Relaxed structures: Fm-3m ScS(100) on P-3m1 Ta2C(01-11)

8 cells of ScS(100) on 6 of Ta2C(01-11), with [01-1] along [10-1-1]; the film is strained by +1.6% and −5.0% in the plane and +0.7% along its normal. The learned potential PET-MAD placed the film on the substrate, for up to three pairs of terminations. DFT then relaxed up to 6 Å on each side of the interface, with the rest of the substrate held and the rest of the film rigid, and the same atoms of each slab alone.

The interface (30 C, 40 S, 40 Sc and 60 Ta atoms), relaxed in r2SCAN+rVV10:
170
Lattice="4.6539 5.6192 0 -9.3079 11.2384 0 0 0 35.84" pbc="T T F"
Ta 0.002 1.061 6.596
C -3.102 5.227 6.554
C 0.001 5.227 6.554
C 3.103 5.227 6.554
Ta -4.652 6.681 6.596
Ta -1.549 6.681 6.596
Ta 1.554 6.681 6.596
C -7.756 10.846 6.554
C -4.653 10.846 6.554
C -1.55 10.846 6.554
Ta -6.203 12.3 6.596
Ta -3.1 12.3 6.596
Ta -1.552 3.74 6.856
Ta 1.551 3.74 6.856
Ta -6.206 9.359 6.856
Ta -3.103 9.359 6.856
Ta -0.001 9.359 6.856
Ta -4.654 14.979 6.856
Ta -3.102 5.383 8.857
Ta 0 5.383 8.857
Ta 3.103 5.383 8.857
Ta -7.757 11.002 8.857
Ta -4.654 11.002 8.857
Ta -1.551 11.002 8.857
C -1.551 3.861 8.975
C 1.551 3.861 8.975
C -6.205 9.48 8.975
C -3.103 9.48 8.975
C 0 9.48 8.975
C -4.654 15.099 8.975
Ta -0.002 2.329 9.153
Ta -4.655 7.948 9.153
Ta -1.553 7.948 9.153
Ta 1.55 7.948 9.153
Ta -6.207 13.568 9.153
Ta -3.104 13.568 9.153
Ta -1.551 4.098 11.159
Ta 1.551 4.098 11.159
Ta -6.205 9.717 11.159
Ta -3.103 9.717 11.159
Ta 0 9.717 11.159
Ta -4.654 15.336 11.159
C 0 2.57 11.347
C -4.654 8.189 11.347
C -1.551 8.189 11.347
C 1.551 8.189 11.347
C -6.205 13.808 11.347
C -3.103 13.808 11.347
Ta -3.103 6.661 11.534
Ta 0 6.661 11.534
Ta 3.103 6.661 11.534
Ta -7.757 12.28 11.534
Ta -4.654 12.28 11.534
Ta -1.551 12.28 11.534
Ta -4.662 8.423 13.537
Ta -1.558 8.427 13.52
Ta 1.55 8.419 13.53
Ta -6.211 14.038 13.53
Ta -3.123 14.041 13.532
Ta -0.011 2.804 13.554
C -3.099 6.88 13.703
C 0.008 6.873 13.701
C 3.101 6.893 13.739
C -7.755 12.498 13.708
C -4.658 12.492 13.705
C -1.558 12.511 13.722
Ta -1.524 5.336 13.832
Ta -3.098 10.974 13.818
Ta -4.643 16.603 13.848
Ta 1.558 5.351 13.862
Ta -6.197 10.947 13.866
Ta -0.006 10.983 13.874
Ta -3.068 7.013 15.83
Ta -0.011 7.055 15.821
Ta 3.103 7.03 15.946
Ta -7.716 12.639 15.851
Ta -4.653 12.625 15.87
Ta -1.61 12.695 15.883
C -3.109 11.143 16.015
Ta 3.125 3.998 16.067
Ta -3.094 4.079 16.097
C -1.519 5.544 16.068
C 1.569 5.539 16.118
Ta -1.575 9.674 16.1
C -6.18 11.065 16.108
C -0.014 11.215 16.132
C -4.665 16.776 16.089
Ta -4.591 9.604 16.153
Ta -7.793 9.674 16.167
Ta 0.036 4.056 16.264
S -0.032 8.673 17.88
S -6.14 13.397 17.875
S -5.42 8.25 18.391
Sc -5.756 10.916 18.536
Sc -0.358 11.28 18.463
Sc 0.568 1.523 18.708
Sc -2.781 8.577 18.729
Sc -3.429 13.435 18.725
Sc -2.11 3.627 18.829
S 0.415 3.979 18.822
S 2.712 6.803 18.795
S -8.293 10.29 18.835
S -2.475 6.125 18.869
Sc 0.136 6.386 18.937
Sc 3.005 4.415 19.006
S -3.054 11.029 18.954
Sc -5.399 8.209 21.251
S -5.699 10.671 21.302
S -0.456 11.367 21.288
S 0.734 1.538 21.36
S -2.228 3.638 21.408
Sc 0.38 4.01 21.397
Sc -2.518 6.104 21.421
S 0.121 6.477 21.438
Sc 2.768 6.792 21.406
S -2.796 8.556 21.382
Sc -8.292 10.304 21.426
Sc -3.08 11.015 21.415
Sc -5.947 13.117 21.441
S -3.35 13.478 21.376
S 3.032 4.327 21.466
Sc -0.195 8.925 21.463
Sc 0.709 1.538 24.002
Sc -2.2 3.645 24.002
S 0.418 3.997 24.002
Sc 3.036 4.348 24.002
S -2.49 6.104 24.002
Sc 0.127 6.455 24.002
S 2.745 6.806 24.002
S -5.399 8.211 24.002
Sc -2.781 8.562 24.002
S -0.164 8.913 24.002
S -8.308 10.318 24.002
Sc -5.69 10.669 24.002
S -3.072 11.021 24.002
Sc -0.454 11.372 24.002
S -5.981 13.128 24.002
Sc -3.363 13.479 24.002
S 0.706 1.533 26.548
S -2.203 3.64 26.548
S 3.033 4.342 26.548
S 0.124 6.45 26.548
S -2.785 8.557 26.548
S -5.693 10.664 26.548
S -0.458 11.366 26.548
S -3.366 13.474 26.548
Sc 0.416 3.991 26.657
Sc -2.492 6.098 26.657
Sc 2.743 6.801 26.657
Sc -5.401 8.205 26.657
Sc -0.165 8.908 26.657
Sc -8.31 10.312 26.657
Sc -3.074 11.015 26.657
Sc -5.983 13.122 26.657
Sc 0.704 1.534 29.012
Sc -2.204 3.641 29.012
Sc 3.031 4.344 29.012
Sc 0.122 6.451 29.012
Sc -2.786 8.558 29.012
Sc -5.695 10.665 29.012
Sc -0.459 11.368 29.012
Sc -3.368 13.475 29.012
S 0.414 3.993 29.366
S -2.495 6.1 29.366
S 2.741 6.802 29.366
S -5.403 8.207 29.366
S -0.168 8.909 29.366
S -8.312 10.314 29.366
S -3.076 11.017 29.366
S -5.985 13.124 29.366

The strained slab of Fm-3m ScS(100) alone (40 S and 40 Sc atoms), relaxed in r2SCAN+rVV10:
80
Lattice="4.6539 5.6192 0 -9.3079 11.2384 0 0 0 24" pbc="T T F"
S 0.402 3.962 6.613
S -2.507 6.069 6.613
S 2.729 6.771 6.613
S -5.415 8.176 6.613
S -0.18 8.879 6.613
S -8.324 10.283 6.613
S -3.088 10.986 6.613
S -5.997 13.093 6.613
Sc 0.693 1.503 6.994
Sc -2.216 3.611 6.994
Sc 3.02 4.313 6.994
Sc 0.111 6.42 6.994
Sc -2.798 8.527 6.994
Sc -5.706 10.635 6.994
Sc -0.471 11.337 6.994
Sc -3.379 13.444 6.994
Sc 0.404 3.962 9.32
Sc -2.505 6.069 9.32
Sc 2.731 6.771 9.32
Sc -5.414 8.176 9.32
Sc -0.178 8.879 9.32
Sc -8.323 10.284 9.32
Sc -3.087 10.986 9.32
Sc -5.996 13.093 9.32
S 0.694 1.504 9.453
S -2.214 3.611 9.453
S 3.021 4.313 9.453
S 0.113 6.42 9.453
S -2.796 8.528 9.453
S -5.705 10.635 9.453
S -0.469 11.337 9.453
S -3.378 13.444 9.453
Sc 0.696 1.506 12.004
Sc -2.213 3.613 12.004
S 0.405 3.964 12.004
Sc 3.023 4.316 12.004
S -2.504 6.072 12.004
Sc 0.114 6.423 12.004
S 2.732 6.774 12.004
S -5.413 8.179 12.004
Sc -2.795 8.53 12.004
S -0.177 8.881 12.004
S -8.321 10.286 12.004
Sc -5.704 10.637 12.004
S -3.086 10.988 12.004
Sc -0.468 11.34 12.004
S -5.994 13.096 12.004
Sc -3.377 13.447 12.004
S 0.692 1.501 14.55
S -2.216 3.608 14.55
S 3.019 4.31 14.55
S 0.11 6.417 14.55
S -2.798 8.524 14.55
S -5.707 10.632 14.55
S -0.471 11.334 14.55
S -3.38 13.441 14.55
Sc 0.403 3.959 14.66
Sc -2.506 6.066 14.66
Sc 2.73 6.768 14.66
Sc -5.415 8.173 14.66
Sc -0.179 8.875 14.66
Sc -8.323 10.28 14.66
Sc -3.088 10.983 14.66
Sc -5.996 13.09 14.66
Sc 0.691 1.502 17.014
Sc -2.218 3.609 17.014
Sc 3.018 4.312 17.014
Sc 0.109 6.419 17.014
Sc -2.8 8.526 17.014
Sc -5.708 10.633 17.014
Sc -0.473 11.336 17.014
Sc -3.381 13.443 17.014
S 0.401 3.96 17.368
S -2.508 6.067 17.368
S 2.728 6.77 17.368
S -5.417 8.175 17.368
S -0.181 8.877 17.368
S -8.326 10.282 17.368
S -3.09 10.984 17.368
S -5.999 13.091 17.368
